Relaxed structures: Pca21 ZrO2(110) on P2/c Lu2WO6(001)

1 cell of ZrO2(110) on 1 of Lu2WO6(001), with [001] along [010]; the film is strained by +2.4% and +2.0% in the plane and −1.2% along its normal. The learned potential PET-MAD placed the film on the substrate, for up to three pairs of terminations. DFT then relaxed up to 6 Å on each side of the interface, with the rest of the substrate held and the rest of the film rigid, and the same atoms of each slab alone.

The strained slab of Pca21 ZrO2(110) alone (40 O and 20 Zr atoms), relaxed in r2SCAN+rVV10:
60
Lattice="5.2086 0 0 0 7.4543 0 0 0 30.72" pbc="T T F"
O 1.69 1.259 6.493
O 3.14 4.315 7.248
O 0.532 4.876 7.335
Zr 1.054 6.918 7.305
O 4.541 0.302 7.442
Zr 1.631 3.049 7.366
O 0.173 2.667 8.824
Zr 4.18 4.445 8.934
O 2.2 7.215 8.886
O 2.774 2.517 9.089
Zr 4.052 0.851 9.286
O 4.94 6.29 9.576
O 2.306 4.764 10.136
Zr 1.456 2.739 10.728
Zr 1.526 6.515 10.796
O 0.206 1.015 10.933
O 4.934 3.901 11.027
O 2.81 0.78 11.094
O 0.233 6.271 12.449
O 2.306 3.25 12.476
O 2.843 6.094 12.613
Zr 4.151 0.542 12.721
Zr 4.136 4.383 12.839
O 4.893 2.368 13.305
O 2.29 0.847 13.814
Zr 1.532 6.285 14.281
Zr 1.547 2.673 14.401
O 0.24 4.573 14.509
O 4.911 7.417 14.644
O 2.836 4.395 14.672
O 0.233 2.394 16.058
O 2.306 6.828 16.084
O 2.843 2.217 16.222
Zr 4.151 4.12 16.33
Zr 4.136 0.507 16.448
O 4.893 5.945 16.914
O 2.29 4.425 17.422
Zr 1.532 2.408 17.89
Zr 1.547 6.251 18.01
O 0.24 0.696 18.118
O 2.836 0.518 18.281
O 4.911 3.54 18.252
O 0.204 6.01 19.63
O 2.338 2.874 19.707
O 2.806 5.78 19.8
Zr 4.143 0.276 19.927
Zr 4.053 4.046 19.997
O 4.931 2.022 20.583
O 2.378 0.497 21.218
Zr 1.437 5.938 21.443
O 0.163 4.273 21.632
Zr 1.574 2.358 21.814
O 4.823 7.039 21.829
O 2.766 4.128 21.9
O 1.9 6.455 23.302
O 3.133 1.935 23.414
Zr 4.232 3.765 23.359
Zr 3.606 7.34 23.361
O 0.543 2.511 23.506
O 4.275 5.557 24.214

The interface (16 Lu, 88 O, 8 W and 20 Zr atoms), relaxed in r2SCAN+rVV10:
132
Lattice="5.2086 0 0 0 7.4543 0 0 0 53.76" pbc="T T F"
O 2.037 0.87 7.182
O 0.066 6.546 8.345
W 1.328 0.436 8.672
O 0.496 2.238 8.744
Lu 1.212 4.472 8.669
O 2.45 6.17 8.762
O 2.64 0.897 10.065
O 5.128 4.483 10.227
Lu 3.919 6.3 10.265
O 2.451 4.023 10.435
Lu 4.263 2.369 10.471
O 0.094 0.431 10.637
O 0.687 2.741 11.943
W 1.252 4.483 11.902
O 2.458 6.103 11.93
Lu 1.588 0.678 12.168
O 5.108 5.643 12.357
O 3.339 2.046 12.545
O 1.823 4.286 13.639
O 0.165 0.738 13.825
Lu 3.568 5.606 13.928
O 2.797 0.177 14.198
W 3.932 1.838 14.295
O 4.481 3.596 14.295
O 5.023 5.966 15.506
O 2.504 2.248 15.551
Lu 1.242 0.15 15.766
Lu 0.957 3.877 15.766
O 5.023 1.788 16.026
O 2.504 5.506 15.981
O 4.481 4.158 17.237
W 3.932 5.916 17.237
O 2.797 0.123 17.334
Lu 3.568 2.148 17.604
O 0.165 7.016 17.708
O 1.823 3.468 17.893
O 3.386 5.717 19.005
O 5.043 2.169 19.19
Lu 1.641 7.037 19.294
O 2.411 1.608 19.563
W 1.277 3.269 19.66
O 0.727 5.027 19.66
O 2.705 3.679 20.916
O 0.185 7.397 20.871
Lu 3.966 1.581 21.131
Lu 4.252 5.308 21.131
O 2.705 6.937 21.347
O 0.185 3.219 21.392
O 0.727 5.589 22.602
W 1.277 7.347 22.602
O 2.411 1.554 22.7
Lu 1.641 3.579 22.969
O 5.043 0.992 23.073
O 3.386 4.899 23.258
O 1.815 7.166 24.37
O 0.151 3.577 24.568
Lu 3.568 1.022 24.655
O 2.781 3.025 24.909
W 3.926 4.711 25.016
O 4.472 6.467 25.025
O 2.493 5.109 26.206
O 4.994 1.369 26.297
Lu 1.24 3.036 26.483
Lu 0.945 6.735 26.515
O 2.523 0.881 26.721
O 5.039 4.698 26.76
O 2.931 3.054 27.862
W 3.859 1.371 27.985
O 4.481 7.089 28.241
Lu 3.572 5.042 28.332
O 1.828 6.287 28.44
O 0.256 2.318 28.496
O 3.097 1.41 29.754
O 5.063 4.627 29.932
O 2.438 4.351 30.25
Zr 1.215 2.684 30.278
Zr 1.182 6.252 30.274
O 0.473 0.675 30.729
O 3.036 6.567 31.265
Zr 3.864 0.872 31.83
Zr 3.849 4.504 31.767
O 5.164 2.853 31.944
O 2.556 2.514 32.078
O 0.315 5.743 32.205
O 5.125 0.679 33.511
O 2.971 5.001 33.542
O 2.523 0.421 33.706
Zr 1.239 2.357 33.788
Zr 1.232 6.199 33.933
O 0.431 4.149 34.375
O 3.074 2.642 34.884
Zr 3.833 0.625 35.351
Zr 3.817 4.468 35.471
O 5.124 6.367 35.579
O 0.453 1.757 35.714
O 2.528 6.189 35.742
O 5.131 4.188 37.128
O 3.058 1.167 37.154
O 2.521 4.011 37.292
Zr 1.213 5.914 37.4
Zr 1.228 2.301 37.518
O 0.471 0.285 37.984
O 3.074 6.219 38.493
Zr 3.833 4.202 38.96
Zr 3.817 0.591 39.08
O 5.124 2.49 39.188
O 0.453 5.335 39.322
O 2.528 2.312 39.351
O 5.131 0.311 40.736
O 3.058 4.745 40.763
O 2.521 0.134 40.9
Zr 1.213 2.037 41.009
Zr 1.228 5.878 41.127
O 0.471 3.863 41.593
O 3.073 2.334 42.093
Zr 3.862 0.285 42.505
Zr 3.791 4.183 42.646
O 5.12 6.056 42.776
O 0.455 1.455 42.94
O 2.534 5.901 42.979
O 2.995 0.797 44.309
O 5.104 3.853 44.31
O 2.51 3.746 44.469
Zr 1.232 2.034 44.777
Zr 1.207 5.59 44.785
O 0.426 7.441 45.193
Zr 3.927 3.855 46.035
O 2.953 5.937 45.992
Zr 3.789 0.427 46.053
O 5.07 2.147 46.279
O 2.608 2.021 46.521
O 0.276 4.993 46.506

The strained slab of Pca21 ZrO2(110) alone (40 O and 20 Zr atoms), relaxed in r2SCAN+rVV10:
60
Lattice="5.2086 0 0 0 7.4543 0 0 0 30.24" pbc="T T F"
O 5.205 4.491 6.846
O 2.87 1.497 6.861
O 2.463 4.347 7.085
Zr 1.319 2.643 7.322
Zr 1.185 6.082 7.298
O 0.332 0.564 7.374
O 3.017 6.507 8.167
Zr 3.808 0.904 8.575
Zr 3.834 4.467 8.584
O 5.111 2.751 8.884
O 0.386 5.712 9.048
O 2.499 2.64 9.052
O 5.124 0.6 10.383
O 3.048 5.044 10.42
O 2.502 0.44 10.589
Zr 1.179 2.318 10.709
Zr 1.248 6.213 10.851
O 0.456 4.163 11.264
O 3.064 2.636 11.766
Zr 3.822 0.62 12.233
Zr 3.807 4.462 12.353
O 5.113 6.362 12.461
O 0.442 1.752 12.596
O 2.517 6.184 12.624
O 3.047 1.162 14.036
O 5.12 4.183 14.01
O 2.51 4.006 14.174
Zr 1.202 5.909 14.282
Zr 1.218 2.295 14.4
O 0.46 0.28 14.866
O 3.064 6.214 15.375
Zr 3.822 4.197 15.842
Zr 3.807 0.585 15.962
O 5.113 2.485 16.07
O 2.517 2.307 16.233
O 0.442 5.329 16.204
O 5.12 0.306 17.618
O 3.047 4.74 17.645
O 2.51 0.129 17.782
Zr 1.202 2.032 17.89
Zr 1.218 5.873 18.009
O 0.46 3.857 18.474
O 3.062 2.329 18.974
Zr 3.852 0.28 19.387
Zr 3.78 4.177 19.528
O 5.11 6.05 19.658
O 0.444 1.449 19.822
O 2.523 5.896 19.861
O 2.985 0.791 21.191
O 5.093 3.847 21.192
O 2.5 3.741 21.351
Zr 1.222 2.029 21.659
Zr 1.197 5.584 21.667
O 0.416 7.435 22.075
Zr 3.779 0.422 22.935
Zr 3.917 3.85 22.917
O 2.942 5.931 22.874
O 5.059 2.142 23.161
O 2.598 2.015 23.403
O 0.266 4.988 23.388

The interface (16 Lu, 88 O, 8 W and 20 Zr atoms), relaxed in r2SCAN+rVV10:
132
Lattice="5.2086 0 0 0 7.4543 0 0 0 51.84" pbc="T T F"
O 1.168 1.781 6.73
O 5.042 6.751 6.872
O 3.694 3.152 6.977
Lu 1.858 3.941 7.108
O 2.34 6.14 7.136
W 1.247 0.182 7.508
O 0.281 4.489 8.637
O 2.74 0.702 8.744
Lu 3.921 6.093 8.767
Lu 4.202 2.48 8.857
O 0.215 0.376 9.095
O 2.709 4.088 9.17
O 0.749 2.714 10.381
W 1.251 4.483 10.413
O 2.399 6.123 10.472
Lu 1.681 0.713 10.768
O 5.024 5.592 10.805
O 3.381 2.053 11.083
O 1.823 4.286 12.175
O 0.165 0.738 12.36
Lu 3.568 5.606 12.463
O 2.797 0.177 12.733
W 3.932 1.838 12.83
O 4.481 3.596 12.83
O 5.023 5.966 14.041
O 2.504 2.248 14.086
Lu 1.242 0.15 14.301
Lu 0.957 3.877 14.301
O 2.504 5.506 14.517
O 5.023 1.788 14.562
O 4.481 4.158 15.772
W 3.932 5.916 15.772
O 2.797 0.123 15.87
Lu 3.568 2.148 16.139
O 0.165 7.016 16.243
O 1.823 3.468 16.428
O 3.386 5.717 17.54
O 5.043 2.169 17.725
Lu 1.641 7.037 17.829
O 2.411 1.608 18.098
W 1.277 3.269 18.195
O 0.727 5.027 18.196
O 0.185 7.397 19.406
O 2.705 3.679 19.451
Lu 3.966 1.581 19.666
Lu 4.252 5.308 19.666
O 0.185 3.219 19.927
O 2.705 6.937 19.882
O 0.727 5.589 21.137
W 1.277 7.347 21.138
O 2.411 1.554 21.235
Lu 1.641 3.579 21.504
O 5.043 0.992 21.608
O 3.386 4.899 21.793
O 1.815 7.166 22.906
O 0.15 3.578 23.105
Lu 3.568 1.022 23.192
O 2.78 3.025 23.445
W 3.925 4.711 23.552
O 4.471 6.467 23.559
O 2.491 5.11 24.742
O 4.994 1.368 24.835
Lu 1.238 3.036 25.02
Lu 0.943 6.736 25.051
O 2.522 0.881 25.258
O 5.038 4.699 25.296
O 2.931 3.054 26.397
W 3.856 1.372 26.523
O 4.479 7.09 26.782
Lu 3.569 5.043 26.868
O 0.254 2.319 27.033
O 1.826 6.288 26.976
O 3.092 1.414 28.292
O 5.059 4.628 28.471
Zr 1.206 2.69 28.818
O 2.433 4.354 28.786
Zr 1.176 6.257 28.81
O 0.468 0.679 29.267
O 3.029 6.571 29.803
Zr 3.841 4.509 30.306
Zr 3.857 0.876 30.368
O 5.155 2.857 30.484
O 2.549 2.518 30.616
O 0.309 5.746 30.743
O 5.116 0.683 32.05
O 2.964 5.006 32.081
O 2.515 0.425 32.245
Zr 1.231 2.361 32.327
Zr 1.224 6.204 32.471
O 0.422 4.154 32.913
O 3.066 2.646 33.423
Zr 3.824 0.63 33.89
Zr 3.809 4.472 34.011
O 5.115 6.372 34.118
O 0.444 1.762 34.253
O 2.519 6.194 34.282
O 3.049 1.172 35.694
O 5.122 4.193 35.667
O 2.513 4.016 35.831
Zr 1.204 5.919 35.939
Zr 1.22 2.306 36.057
O 0.462 0.29 36.523
O 3.066 6.224 37.032
Zr 3.824 4.207 37.499
Zr 3.809 0.596 37.619
O 5.115 2.495 37.727
O 2.519 2.317 37.89
O 0.444 5.34 37.862
O 5.122 0.316 39.276
O 3.049 4.75 39.302
O 2.513 0.139 39.44
Zr 1.204 2.042 39.548
Zr 1.22 5.883 39.666
O 0.462 3.867 40.132
O 3.065 2.339 40.632
Zr 3.854 0.29 41.044
Zr 3.782 4.188 41.185
O 5.112 6.06 41.316
O 0.446 1.46 41.479
O 2.526 5.906 41.518
O 2.987 0.802 42.848
O 5.095 3.858 42.85
O 2.502 3.751 43.008
Zr 1.224 2.039 43.316
Zr 1.199 5.595 43.324
O 0.418 7.446 43.733
O 2.944 5.942 44.531
Zr 3.781 0.432 44.592
Zr 3.919 3.86 44.574
O 5.061 2.152 44.819
O 0.268 4.998 45.045
O 2.6 2.025 45.06
